Relaxed crystal structures

NaYTe4 (P4/nbm), relaxed in r2SCAN+rVV10:
{"group": "P4/nbm", "origin": 2, "cell": {"a": 6.79, "c": 7.937}, "sites": [["Na", "2a", 0.25, 0.25, 0], ["Y", "2b", 0.25, 0.25, 0.5], ["Te", "8m", 0.1042, 0.8958, 0.2655]]}
